Relaxed structures from a DFT study of these cases:
- pseudomorphic Pt on Al(100)
- Pt (Fm-3m)

They can include metastable forms and reference structures, such as a clean host or a free molecule. Learned potentials proposed many of the starting structures, and made any amorphous part.

Whole layers (Al9Pt), relaxed in r2SCAN+rVV10 with the first 2 atoms held:
10
Lattice="2.821 0 0 0 2.821 0 0 0 38" pbc="T T F"
Al 0 0 2
Al 1.411 1.411 3.995
Al 0 0 5.997
Al 1.411 1.411 7.988
Al 0 0 9.995
Al 1.411 1.411 11.995
Al 0 0 13.983
Al 1.411 1.411 16.008
Al 0 0 18.08
Pt 1.411 1.411 19.593

Whole layers (Al9Pt), relaxed in PBEsol with the first 2 atoms held:
10
Lattice="2.8386 0 0 0 2.8386 0 0 0 38.2364" pbc="T T F"
Al 0 0 2.012
Al 1.419 1.419 4.02
Al 0 0 6.03
Al 1.419 1.419 8.031
Al 0 0 10.045
Al 1.419 1.419 12.054
Al 0 0 14.05
Al 1.419 1.419 16.085
Al 0 0 18.168
Pt 1.419 1.419 19.662

Whole layers (Al9Pt), relaxed in rev-vdW-DF2 with the first 2 atoms held:
10
Lattice="2.8594 0 0 0 2.8594 0 0 0 38.5172" pbc="T T F"
Al 0 0 2.027
Al 1.43 1.43 4.049
Al 0 0 6.074
Al 1.43 1.43 8.088
Al 0 0 10.116
Al 1.43 1.43 12.138
Al 0 0 14.146
Al 1.43 1.43 16.195
Al 0 0 18.29
Pt 1.43 1.43 19.787

Whole layers (Al9Pt), relaxed in RPBE with the first 2 atoms held:
10
Lattice="2.8748 0 0 0 2.8748 0 0 0 38.725" pbc="T T F"
Al 0 0 2.038
Al 1.437 1.437 4.071
Al 0 0 6.107
Al 1.437 1.437 8.133
Al 0 0 10.172
Al 1.437 1.437 12.206
Al 0 0 14.226
Al 1.437 1.437 16.284
Al 0 0 18.391
Pt 1.437 1.437 19.91

Whole layers (Al9Pt2), relaxed in r2SCAN+rVV10 with the first 2 atoms held:
11
Lattice="2.821 0 0 0 2.821 0 0 0 38" pbc="T T F"
Al 0 0 2
Al 1.411 1.411 3.995
Al 0 0 5.995
Al 1.411 1.411 7.978
Al 0 0 9.979
Al 1.411 1.411 11.968
Al 0 0 13.948
Al 1.411 1.411 15.976
Al 0 0 18.033
Pt 1.411 1.411 19.614
Pt 0 0 21.626

Whole layers (Al9Pt2), relaxed in PBEsol with the first 2 atoms held:
11
Lattice="2.8386 0 0 0 2.8386 0 0 0 38.2364" pbc="T T F"
Al 0 0 2.012
Al 1.419 1.419 4.02
Al 0 0 6.028
Al 1.419 1.419 8.023
Al 0 0 10.033
Al 1.419 1.419 12.031
Al 0 0 14.019
Al 1.419 1.419 16.06
Al 0 0 18.131
Pt 1.419 1.419 19.701
Pt 0 0 21.674

Whole layers (Al9Pt2), relaxed in rev-vdW-DF2 with the first 2 atoms held:
11
Lattice="2.8594 0 0 0 2.8594 0 0 0 38.5172" pbc="T T F"
Al 0 0 2.027
Al 1.43 1.43 4.049
Al 0 0 6.068
Al 1.43 1.43 8.074
Al 0 0 10.094
Al 1.43 1.43 12.101
Al 0 0 14.098
Al 1.43 1.43 16.151
Al 0 0 18.231
Pt 1.43 1.43 19.797
Pt 0 0 21.807

Whole layers (Al9Pt2), relaxed in RPBE with the first 2 atoms held:
11
Lattice="2.8748 0 0 0 2.8748 0 0 0 38.725" pbc="T T F"
Al 0 0 2.038
Al 1.437 1.437 4.071
Al 0 0 6.101
Al 1.437 1.437 8.118
Al 0 0 10.148
Al 1.437 1.437 12.167
Al 0 0 14.175
Al 1.437 1.437 16.236
Al 0 0 18.328
Pt 1.437 1.437 19.915
Pt 0 0 21.956

Whole layers (Al9Pt3, net moment 0.7 μB), relaxed in r2SCAN+rVV10 with the first 2 atoms held:
12
Lattice="2.821 0 0 0 2.821 0 0 0 38" pbc="T T F"
Al 0 0 2
Al 1.411 1.411 3.995
Al 0 0 5.992
Al 1.411 1.411 7.976
Al 0 0 9.971
Al 1.411 1.411 11.96
Al 0 0 13.936
Al 1.411 1.411 15.963
Al 0 0 18.012
Pt 1.411 1.411 19.613
Pt 0 0 21.677
Pt 1.41 1.41 23.546

Whole layers (Al9Pt3), relaxed in PBEsol with the first 2 atoms held:
12
Lattice="2.8386 0 0 0 2.8386 0 0 0 38.2364" pbc="T T F"
Al 0 0 2.012
Al 1.419 1.419 4.02
Al 0 0 6.024
Al 1.419 1.419 8.018
Al 0 0 10.021
Al 1.419 1.419 12.017
Al 0 0 14.002
Al 1.419 1.419 16.04
Al 0 0 18.101
Pt 1.419 1.419 19.69
Pt 0 0 21.715
Pt 1.419 1.419 23.549

Whole layers (Al9Pt3), relaxed in rev-vdW-DF2 with the first 2 atoms held:
12
Lattice="2.8594 0 0 0 2.8594 0 0 0 38.5172" pbc="T T F"
Al 0 0 2.027
Al 1.43 1.43 4.049
Al 0 0 6.066
Al 1.43 1.43 8.073
Al 0 0 10.088
Al 1.43 1.43 12.096
Al 0 0 14.092
Al 1.43 1.43 16.144
Al 0 0 18.218
Pt 1.43 1.43 19.804
Pt 0 0 21.858
Pt 1.43 1.43 23.724

Whole layers (Al9Pt3), relaxed in RPBE with the first 2 atoms held:
12
Lattice="2.8748 0 0 0 2.8748 0 0 0 38.725" pbc="T T F"
Al 0 0 2.038
Al 1.437 1.437 4.071
Al 0 0 6.1
Al 1.437 1.437 8.119
Al 0 0 10.145
Al 1.437 1.437 12.165
Al 0 0 14.173
Al 1.437 1.437 16.235
Al 0 0 18.323
Pt 1.437 1.437 19.928
Pt 0 0 22.021
Pt 1.437 1.437 23.916

Whole layers (Al9Pt), relaxed in r2SCAN+rVV10 with the first 2 atoms held:
10
Lattice="2.821 0 0 0 2.821 0 0 0 38" pbc="T T F"
Al 0 0 2
Al 1.411 1.411 3.995
Al 0 0 5.981
Al 1.411 1.411 7.966
Al 0 0 9.957
Al 1.411 1.411 11.936
Al 0 0 13.94
Al 1.411 1.411 15.935
Pt 0 0 17.668
Al 1.411 1.411 19.511

Whole layers (Al9Pt), relaxed in PBEsol with the first 2 atoms held:
10
Lattice="2.8386 0 0 0 2.8386 0 0 0 38.2364" pbc="T T F"
Al 0 0 2.012
Al 1.419 1.419 4.02
Al 0 0 6.014
Al 1.419 1.419 8.008
Al 0 0 10.009
Al 1.419 1.419 11.996
Al 0 0 14.007
Al 1.419 1.419 16.014
Pt 0 0 17.728
Al 1.419 1.419 19.551

Whole layers (Al9Pt), relaxed in rev-vdW-DF2 with the first 2 atoms held:
10
Lattice="2.8594 0 0 0 2.8594 0 0 0 38.5172" pbc="T T F"
Al 0 0 2.027
Al 1.43 1.43 4.049
Al 0 0 6.057
Al 1.43 1.43 8.066
Al 0 0 10.081
Al 1.43 1.43 12.079
Al 0 0 14.105
Al 1.43 1.43 16.124
Pt 0 0 17.838
Al 1.43 1.43 19.69

Whole layers (Al9Pt), relaxed in RPBE with the first 2 atoms held:
10
Lattice="2.8748 0 0 0 2.8748 0 0 0 38.725" pbc="T T F"
Al 0 0 2.038
Al 1.437 1.437 4.071
Al 0 0 6.091
Al 1.437 1.437 8.11
Al 0 0 10.136
Al 1.437 1.437 12.148
Al 0 0 14.183
Al 1.437 1.437 16.215
Pt 0 0 17.953
Al 1.437 1.437 19.821
